Relaxed structures: Fd-3m YRh2(110) on F-43m CdTe(110)

3 cells of YRh2(110) on 4 of CdTe(110), with [1-1-2] along [1-10]; the film is strained by +0.7% and +0.7% in the plane and −0.6% along its normal. The learned potential PET-MAD placed the film on the substrate, for up to three pairs of terminations. DFT then relaxed up to 6 Å on each side of the interface, with the rest of the substrate held and the rest of the film rigid, and the same atoms of each slab alone.

The strained slab of Fd-3m YRh2(110) alone (60 Rh and 30 Y atoms), relaxed in r2SCAN+rVV10:
90
Lattice="9.2304 0 0 0 13.0538 0 0 0 25.6" pbc="T T F"
Rh 4.566 1.861 7.022
Rh 8.946 2.012 7.022
Rh 7.643 6.212 7.022
Rh 2.792 6.363 7.022
Rh 1.49 10.563 7.022
Rh 5.869 10.714 7.022
Y 6.835 0.249 7.964
Y 6.676 3.623 7.964
Y 0.68 4.601 7.965
Y 0.523 7.975 7.963
Y 3.758 8.952 7.964
Y 3.6 12.326 7.964
Rh 2.141 1.936 8.264
Rh 3.679 4.112 8.28
Rh 5.218 6.287 8.264
Rh 6.756 8.463 8.28
Rh 8.295 10.638 8.264
Rh 0.602 12.815 8.28
Rh 4.473 1.918 9.549
Rh 9.04 1.956 9.549
Rh 2.886 6.307 9.549
Rh 7.549 6.269 9.549
Rh 1.396 10.62 9.549
Rh 5.963 10.658 9.549
Y 2.146 0.301 10.755
Rh 6.756 1.937 10.829
Y 2.136 3.574 10.755
Rh 8.295 4.113 10.813
Y 5.223 4.653 10.755
Rh 0.603 6.289 10.828
Y 5.213 7.925 10.755
Rh 2.142 8.464 10.813
Y 8.3 9.004 10.755
Rh 3.679 10.64 10.828
Y 8.29 12.276 10.755
Rh 5.218 12.815 10.813
Rh 4.449 1.939 12.134
Rh 9.064 1.936 12.136
Rh 2.91 6.288 12.136
Rh 7.525 6.29 12.134
Rh 1.372 10.642 12.134
Rh 5.987 10.639 12.136
Y 6.751 0.309 13.45
Rh 2.14 1.937 13.449
Y 0.598 4.66 13.45
Rh 5.217 6.288 13.449
Y 3.675 9.012 13.45
Rh 8.294 10.64 13.449
Y 6.761 3.566 13.45
Rh 3.681 4.112 13.451
Y 0.608 7.917 13.45
Rh 6.758 8.463 13.451
Y 3.684 12.268 13.45
Rh 0.604 12.814 13.451
Rh 4.447 1.935 14.819
Rh 9.064 1.935 14.816
Rh 2.91 6.287 14.816
Rh 7.524 6.286 14.819
Rh 1.371 10.637 14.819
Rh 5.987 10.638 14.816
Y 2.116 0.323 15.989
Y 2.168 3.55 15.988
Y 5.193 4.674 15.989
Y 5.245 7.902 15.988
Y 8.27 9.025 15.989
Y 8.322 12.253 15.988
Rh 6.756 1.935 16.093
Rh 8.296 4.108 16.095
Rh 0.603 6.286 16.093
Rh 2.143 8.459 16.095
Rh 3.679 10.637 16.093
Rh 5.22 12.81 16.095
Rh 4.499 1.896 17.473
Rh 9.016 1.968 17.473
Rh 7.576 6.247 17.473
Rh 2.862 6.319 17.473
Rh 1.423 10.598 17.473
Rh 5.939 10.67 17.473
Rh 2.142 1.937 18.472
Rh 3.688 4.108 18.473
Rh 5.219 6.288 18.472
Rh 6.765 8.46 18.473
Rh 8.296 10.64 18.472
Rh 0.611 12.811 18.473
Y 6.865 0.231 18.558
Y 6.654 3.643 18.56
Y 0.712 4.583 18.558
Y 0.5 7.994 18.56
Y 3.788 8.934 18.558
Y 3.577 12.346 18.56

The interface (40 Cd, 60 Rh, 40 Te and 30 Y atoms), relaxed in r2SCAN+rVV10:
170
Lattice="9.2304 0 0 0 13.0538 0 0 0 48" pbc="T T F"
Te 4.613 5.041 6.759
Te 9.228 5.041 6.759
Te 4.613 11.568 6.759
Te 9.228 11.568 6.759
Cd 2.304 3.733 7.566
Cd 6.919 3.733 7.566
Cd 2.304 10.26 7.566
Cd 6.919 10.26 7.566
Cd 4.614 6.459 9.179
Cd 9.229 6.459 9.179
Cd 4.614 12.986 9.179
Cd 9.229 12.986 9.179
Te 2.305 1.579 9.307
Te 6.92 1.579 9.307
Te 2.305 8.106 9.307
Te 6.92 8.106 9.307
Cd 2.308 3.264 11.57
Cd 6.923 3.264 11.57
Te 0 4.895 11.57
Te 4.615 4.895 11.57
Cd 2.308 9.79 11.57
Cd 6.923 9.79 11.57
Te 0 11.422 11.57
Te 4.615 11.422 11.57
Cd 0 0 13.877
Cd 4.615 0 13.877
Te 2.308 1.632 13.877
Te 6.923 1.632 13.877
Cd 0 6.527 13.877
Cd 4.615 6.527 13.877
Te 2.308 8.159 13.877
Te 6.923 8.159 13.877
Cd 2.308 3.264 16.185
Cd 6.923 3.264 16.185
Te 0 4.895 16.185
Te 4.615 4.895 16.185
Cd 2.308 9.79 16.185
Cd 6.923 9.79 16.185
Te 0 11.422 16.185
Te 4.615 11.422 16.185
Cd 0 0 18.493
Cd 4.615 0 18.493
Te 2.308 1.632 18.493
Te 6.923 1.632 18.493
Cd 0 6.527 18.493
Cd 4.615 6.527 18.493
Te 2.308 8.159 18.493
Te 6.923 8.159 18.493
Cd 2.308 3.264 20.8
Cd 6.923 3.264 20.8
Te 0 4.895 20.8
Te 4.615 4.895 20.8
Cd 2.308 9.79 20.8
Cd 6.923 9.79 20.8
Te 0 11.422 20.8
Te 4.615 11.422 20.8
Cd 0 0 23.108
Cd 4.615 0 23.108
Te 2.308 1.632 23.108
Te 6.923 1.632 23.108
Cd 0 6.527 23.108
Cd 4.615 6.527 23.108
Te 2.308 8.159 23.108
Te 6.923 8.159 23.108
Cd 6.958 10.133 25.108
Cd 2.285 10.184 25.08
Cd 2.386 3.232 25.436
Cd 6.97 3.243 25.421
Te 0.079 4.817 25.433
Te 4.68 4.888 25.523
Te 4.68 11.721 25.608
Te 0.047 11.775 25.66
Te 7.466 7.88 26.905
Te 2.57 8.068 26.961
Cd 0.689 6.093 27.981
Cd 4.953 6.536 27.987
Te 2.078 1.884 28.056
Te 6.643 1.944 28.064
Cd 3.807 10.433 28.105
Cd 7.86 10.634 28.088
Y 4.447 0.221 29.549
Y 1.09 12.379 29.516
Rh 8.95 1.925 29.621
Y 4.243 3.623 29.562
Y 7.535 4.54 29.616
Y 1.33 8.91 29.673
Rh 7.403 12.78 29.732
Rh 1.264 4.093 29.752
Y 7.29 7.963 29.844
Rh 2.84 6.217 29.853
Rh 5.822 10.673 29.936
Rh 4.324 8.441 29.993
Rh 5.292 6.09 30.748
Rh 3.325 10.791 30.744
Rh 0.385 6.321 30.806
Rh 8.308 10.568 30.812
Rh 2.062 1.861 30.885
Rh 6.629 1.976 30.899
Y 8.923 0.309 32.228
Rh 4.336 1.92 32.188
Y 2.811 4.648 32.234
Y 8.996 3.527 32.251
Rh 5.887 4.067 32.261
Rh 7.423 6.243 32.302
Y 2.808 7.884 32.292
Rh 8.96 8.451 32.29
Y 5.804 9.012 32.343
Rh 1.235 10.655 32.293
Y 5.868 12.271 32.26
Rh 2.785 12.82 32.258
Rh 2.005 1.945 33.491
Rh 6.66 1.887 33.499
Rh 0.536 6.235 33.471
Rh 5.073 6.275 33.473
Rh 3.581 10.611 33.463
Rh 8.124 10.661 33.467
Y 4.325 0.293 34.844
Rh 8.944 1.921 34.843
Y 4.335 3.55 34.844
Rh 1.254 4.096 34.845
Y 7.402 4.645 34.844
Rh 2.791 6.272 34.843
Y 7.412 7.901 34.844
Rh 4.331 8.447 34.845
Y 1.248 8.996 34.844
Rh 5.868 10.624 34.843
Y 1.258 12.252 34.844
Rh 7.408 12.798 34.845
Rh 2.022 1.92 36.158
Rh 6.637 1.923 36.156
Rh 0.484 6.274 36.156
Rh 5.099 6.272 36.158
Rh 3.561 10.626 36.156
Rh 8.176 10.623 36.158
Y 8.952 0.283 37.523
Rh 4.329 1.92 37.51
Y 8.937 3.559 37.524
Rh 5.868 4.093 37.511
Y 2.798 4.635 37.523
Rh 7.406 6.271 37.51
Y 2.783 7.91 37.524
Rh 8.944 8.445 37.511
Y 5.875 8.986 37.523
Rh 1.252 10.623 37.51
Y 5.86 12.261 37.524
Rh 2.791 12.796 37.511
Rh 2.048 1.896 38.765
Rh 6.609 1.94 38.769
Rh 5.125 6.247 38.765
Rh 0.455 6.291 38.769
Rh 3.532 10.642 38.769
Rh 8.202 10.599 38.765
Rh 8.943 1.911 40.041
Rh 1.247 4.093 40.043
Rh 2.79 6.263 40.041
Rh 4.324 8.444 40.043
Rh 5.867 10.614 40.041
Rh 7.401 12.795 40.043
Y 4.426 0.213 40.344
Y 4.226 3.619 40.344
Y 7.503 4.565 40.344
Y 7.303 7.97 40.344
Y 1.35 8.916 40.344
Y 1.149 12.322 40.344
Rh 2.167 1.816 41.255
Rh 6.49 2.017 41.258
Rh 5.244 6.168 41.255
Rh 0.337 6.368 41.258
Rh 8.321 10.519 41.255
Rh 3.414 10.719 41.258

The strained slab of Fd-3m YRh2(110) alone (60 Rh and 30 Y atoms), relaxed in r2SCAN+rVV10:
90
Lattice="9.2304 0 0 0 13.0538 0 0 0 25.6" pbc="T T F"
Y 4.458 0.213 7.031
Y 4.205 3.655 7.029
Y 7.535 4.564 7.031
Y 7.282 8.006 7.029
Y 1.381 8.916 7.031
Y 1.129 12.358 7.029
Rh 8.947 1.935 7.137
Rh 1.257 4.109 7.134
Rh 2.793 6.287 7.137
Rh 4.334 8.46 7.134
Rh 5.87 10.638 7.137
Rh 7.411 12.811 7.134
Rh 2.083 1.888 8.145
Rh 6.579 1.976 8.145
Rh 5.16 6.239 8.145
Rh 0.426 6.327 8.145
Rh 8.236 10.591 8.145
Rh 3.502 10.679 8.145
Rh 4.331 1.933 9.507
Rh 5.87 4.108 9.512
Rh 7.408 6.284 9.507
Rh 8.947 8.459 9.512
Rh 1.254 10.635 9.507
Rh 2.793 12.811 9.512
Y 8.914 0.325 9.6
Y 8.978 3.539 9.6
Y 2.76 4.676 9.6
Y 2.825 7.89 9.6
Y 5.837 9.027 9.6
Y 5.901 12.242 9.6
Rh 6.646 1.913 10.796
Rh 2.015 1.951 10.796
Rh 0.493 6.264 10.796
Rh 5.092 6.303 10.796
Rh 3.57 10.616 10.796
Rh 8.169 10.654 10.796
Y 4.326 0.306 12.147
Rh 8.945 1.933 12.147
Y 4.335 3.562 12.147
Rh 1.255 4.108 12.148
Y 7.403 4.657 12.147
Rh 2.792 6.285 12.147
Y 7.412 7.913 12.147
Rh 4.332 8.459 12.148
Y 1.249 9.008 12.147
Rh 5.869 10.636 12.147
Y 1.259 12.265 12.147
Rh 7.409 12.81 12.148
Rh 2.023 1.933 13.461
Rh 6.638 1.935 13.46
Rh 0.485 6.287 13.46
Rh 5.1 6.284 13.461
Rh 3.561 10.638 13.46
Rh 8.177 10.635 13.461
Y 8.952 0.296 14.826
Rh 4.33 1.933 14.813
Y 8.938 3.571 14.827
Rh 5.869 4.106 14.814
Y 2.799 4.647 14.826
Rh 7.407 6.284 14.813
Y 2.784 7.923 14.827
Rh 8.945 8.457 14.814
Y 5.876 8.998 14.826
Rh 1.253 10.635 14.813
Y 5.861 12.274 14.827
Rh 2.792 12.809 14.814
Rh 2.049 1.909 16.068
Rh 6.609 1.952 16.072
Rh 0.456 6.304 16.072
Rh 5.126 6.26 16.068
Rh 8.203 10.611 16.068
Rh 3.533 10.655 16.072
Rh 8.944 1.924 17.345
Rh 1.248 4.105 17.346
Rh 2.791 6.275 17.345
Rh 4.325 8.456 17.346
Rh 5.867 10.627 17.345
Rh 7.402 12.808 17.346
Y 4.427 0.226 17.648
Y 4.227 3.631 17.647
Y 7.504 4.577 17.648
Y 7.303 7.983 17.647
Y 1.35 8.928 17.648
Y 1.15 12.334 17.647
Rh 2.168 1.829 18.558
Rh 6.491 2.029 18.562
Rh 5.245 6.18 18.558
Rh 0.338 6.381 18.562
Rh 8.321 10.532 18.558
Rh 3.414 10.732 18.562

The interface (40 Cd, 60 Rh, 40 Te and 30 Y atoms), relaxed in r2SCAN+rVV10:
170
Lattice="9.2304 0 0 0 13.0538 0 0 0 50.4" pbc="T T F"
Te 4.613 5.041 7.601
Te 9.228 5.041 7.601
Te 4.613 11.568 7.601
Te 9.228 11.568 7.601
Cd 2.304 3.733 8.407
Cd 6.919 3.733 8.407
Cd 2.304 10.26 8.407
Cd 6.919 10.26 8.407
Cd 4.614 6.459 10.021
Cd 9.229 6.459 10.021
Cd 4.614 12.986 10.021
Cd 9.229 12.986 10.021
Te 2.305 1.579 10.149
Te 6.92 1.579 10.149
Te 2.305 8.106 10.149
Te 6.92 8.106 10.149
Cd 2.308 3.264 12.411
Cd 6.923 3.264 12.411
Te 0 4.895 12.411
Te 4.615 4.895 12.411
Cd 2.308 9.79 12.411
Cd 6.923 9.79 12.411
Te 0 11.422 12.411
Te 4.615 11.422 12.411
Cd 0 0 14.719
Cd 4.615 0 14.719
Te 2.308 1.632 14.719
Te 6.923 1.632 14.719
Cd 0 6.527 14.719
Cd 4.615 6.527 14.719
Te 2.308 8.159 14.719
Te 6.923 8.159 14.719
Cd 2.308 3.264 17.027
Cd 6.923 3.264 17.027
Te 0 4.895 17.027
Te 4.615 4.895 17.027
Cd 2.308 9.79 17.027
Cd 6.923 9.79 17.027
Te 0 11.422 17.027
Te 4.615 11.422 17.027
Cd 0 0 19.334
Cd 4.615 0 19.334
Te 2.308 1.632 19.334
Te 6.923 1.632 19.334
Cd 0 6.527 19.334
Cd 4.615 6.527 19.334
Te 2.308 8.159 19.334
Te 6.923 8.159 19.334
Cd 2.308 3.264 21.642
Cd 6.923 3.264 21.642
Te 0 4.895 21.642
Te 4.615 4.895 21.642
Cd 2.308 9.79 21.642
Cd 6.923 9.79 21.642
Te 0 11.422 21.642
Te 4.615 11.422 21.642
Cd 0 0 23.95
Cd 4.615 0 23.95
Te 2.308 1.632 23.95
Te 6.923 1.632 23.95
Cd 0 6.527 23.95
Cd 4.615 6.527 23.95
Te 2.308 8.159 23.95
Te 6.923 8.159 23.95
Te 9.204 4.621 25.949
Te 4.665 11.15 25.999
Cd 2.517 3.363 26.128
Cd 2.155 9.857 26.186
Cd 6.78 3.167 26.333
Te 4.694 5.076 26.404
Cd 7.128 9.754 26.359
Te 0.028 11.671 26.433
Cd 9.161 5.868 28.389
Te 2.023 8.133 28.49
Cd 3.972 12.146 28.461
Te 6.41 1.452 28.554
Te 1.923 2.811 28.977
Te 6.922 8.611 29.006
Cd 0.925 12.888 28.961
Cd 3.846 5.715 29.079
Rh 4.035 1.386 29.888
Rh 1.331 10.319 30.016
Rh 7.157 6.008 30.095
Y 5.979 3.365 30.95
Y 0.05 7.712 31.012
Rh 3.169 3.824 31.095
Rh 7.911 10.211 31.116
Y 6.503 12.903 31.134
Rh 1.586 1.514 31.231
Y 0.09 4.244 31.225
Y 3.423 8.679 31.199
Y 3.105 12.087 31.366
Rh 4.769 5.941 31.517
Rh 6.239 8.119 31.491
Rh 0.12 12.409 31.479
Rh 3.933 1.655 32.546
Rh 2.395 5.906 32.523
Rh 8.572 1.58 32.595
Rh 7.078 5.918 32.641
Rh 0.877 10.246 32.6
Rh 5.571 10.382 32.555
Rh 6.24 1.641 33.772
Y 1.664 3.207 33.802
Rh 7.79 3.757 33.849
Rh 1.672 8.095 33.8
Y 7.832 8.671 33.82
Rh 3.214 10.287 33.828
Rh 4.71 12.522 33.848
Y 4.743 4.289 33.866
Rh 0.12 5.96 33.865
Y 7.783 11.912 33.899
Y 4.725 7.592 33.958
Y 1.618 13.03 33.97
Rh 3.936 1.633 35.141
Rh 8.538 1.592 35.195
Rh 2.424 5.923 35.162
Rh 7.035 5.952 35.177
Rh 0.889 10.306 35.155
Rh 5.488 10.333 35.192
Rh 1.655 1.593 36.484
Y 6.276 3.222 36.485
Rh 3.195 3.768 36.485
Y 0.112 4.317 36.484
Rh 4.732 5.944 36.484
Y 0.122 7.573 36.485
Rh 6.272 8.119 36.485
Y 3.189 8.668 36.484
Rh 7.809 10.296 36.484
Y 3.199 11.924 36.485
Rh 0.118 12.47 36.485
Y 6.266 13.019 36.484
Rh 3.982 1.576 37.754
Rh 7.059 5.927 37.754
Rh 0.905 10.278 37.754
Rh 8.58 1.59 37.862
Rh 2.426 5.941 37.862
Rh 5.503 10.293 37.862
Rh 6.26 1.612 39.147
Y 1.643 3.229 39.08
Rh 7.785 3.767 39.149
Y 4.724 4.313 39.082
Rh 0.107 5.963 39.147
Y 4.72 7.58 39.08
Rh 1.631 8.118 39.149
Y 7.801 8.665 39.082
Rh 3.183 10.314 39.147
Y 7.797 11.931 39.08
Rh 4.708 12.469 39.149
Y 1.647 13.016 39.082
Rh 3.934 1.609 40.321
Rh 7.011 5.96 40.321
Rh 0.858 10.311 40.321
Rh 8.505 1.638 40.556
Rh 2.351 5.989 40.556
Rh 5.428 10.34 40.556
Rh 1.645 1.595 41.559
Rh 3.18 3.767 41.563
Rh 4.722 5.946 41.559
Rh 6.257 8.118 41.563
Rh 7.799 10.298 41.559
Rh 0.104 12.47 41.563
Y 0.129 4.299 41.717
Y 3.205 8.65 41.717
Y 6.282 13.002 41.717
Y 6.079 3.356 41.874
Y 9.156 7.707 41.874
Y 3.002 12.058 41.874
Rh 4.16 1.458 42.822
Rh 7.236 5.809 42.822
Rh 1.083 10.16 42.822

The strained slab of Fd-3m YRh2(110) alone (60 Rh and 30 Y atoms), relaxed in r2SCAN+rVV10:
90
Lattice="9.2304 0 0 0 13.0538 0 0 0 25.92" pbc="T T F"
Rh 4.159 1.456 6.603
Rh 7.236 5.807 6.604
Rh 1.083 10.158 6.604
Y 6.087 3.354 7.571
Y 9.164 7.705 7.572
Y 3.009 12.056 7.571
Y 0.135 4.301 7.746
Y 3.212 8.652 7.746
Y 6.288 13.003 7.746
Rh 1.672 1.59 7.89
Rh 3.204 3.755 7.889
Rh 4.749 5.941 7.889
Rh 6.281 8.107 7.889
Rh 7.826 10.292 7.889
Rh 0.127 12.458 7.889
Rh 8.535 1.62 8.968
Rh 2.382 5.971 8.968
Rh 5.458 10.323 8.968
Rh 3.966 1.6 9.13
Rh 7.042 5.951 9.13
Rh 0.889 10.303 9.13
Rh 6.271 1.597 10.333
Y 1.656 3.224 10.346
Rh 7.798 3.767 10.328
Rh 0.118 5.949 10.333
Y 4.732 7.575 10.346
Rh 1.644 8.118 10.328
Rh 3.194 10.3 10.333
Y 7.809 11.927 10.346
Rh 4.721 12.469 10.328
Y 4.729 4.32 10.351
Y 7.806 8.671 10.352
Y 1.653 13.023 10.351
Rh 8.577 1.587 11.642
Rh 2.423 5.939 11.642
Rh 5.5 10.29 11.642
Rh 3.961 1.601 11.668
Rh 7.038 5.952 11.668
Rh 0.885 10.303 11.668
Rh 1.662 1.59 12.967
Y 6.282 3.219 12.968
Rh 3.202 3.764 12.969
Y 0.119 4.314 12.968
Rh 4.738 5.941 12.967
Y 0.129 7.57 12.968
Rh 6.279 8.116 12.969
Y 3.196 8.665 12.968
Rh 7.815 10.293 12.967
Y 3.205 11.921 12.968
Rh 0.125 12.467 12.969
Y 6.272 13.016 12.968
Rh 3.989 1.573 14.238
Rh 7.066 5.924 14.238
Rh 0.912 10.275 14.238
Rh 8.586 1.587 14.345
Rh 2.433 5.938 14.345
Rh 5.509 10.289 14.345
Rh 6.267 1.609 15.63
Y 1.65 3.226 15.564
Rh 7.791 3.763 15.633
Y 4.731 4.31 15.565
Rh 0.113 5.96 15.63
Y 4.727 7.577 15.564
Rh 1.638 8.115 15.633
Y 7.808 8.662 15.565
Rh 3.19 10.311 15.63
Y 7.803 11.928 15.564
Rh 4.714 12.466 15.633
Y 1.654 13.013 15.565
Rh 3.941 1.606 16.805
Rh 7.018 5.957 16.805
Rh 0.864 10.308 16.805
Rh 8.511 1.635 17.04
Rh 2.358 5.986 17.04
Rh 5.435 10.337 17.04
Rh 1.652 1.592 18.042
Rh 3.187 3.764 18.046
Rh 4.729 5.943 18.042
Rh 6.264 8.115 18.046
Rh 7.806 10.294 18.042
Rh 0.11 12.466 18.046
Y 0.135 4.296 18.201
Y 3.212 8.647 18.201
Y 6.289 12.998 18.201
Y 6.085 3.352 18.357
Y 9.162 7.704 18.357
Y 3.008 12.055 18.357
Rh 4.166 1.455 19.305
Rh 7.243 5.806 19.305
Rh 1.089 10.157 19.305
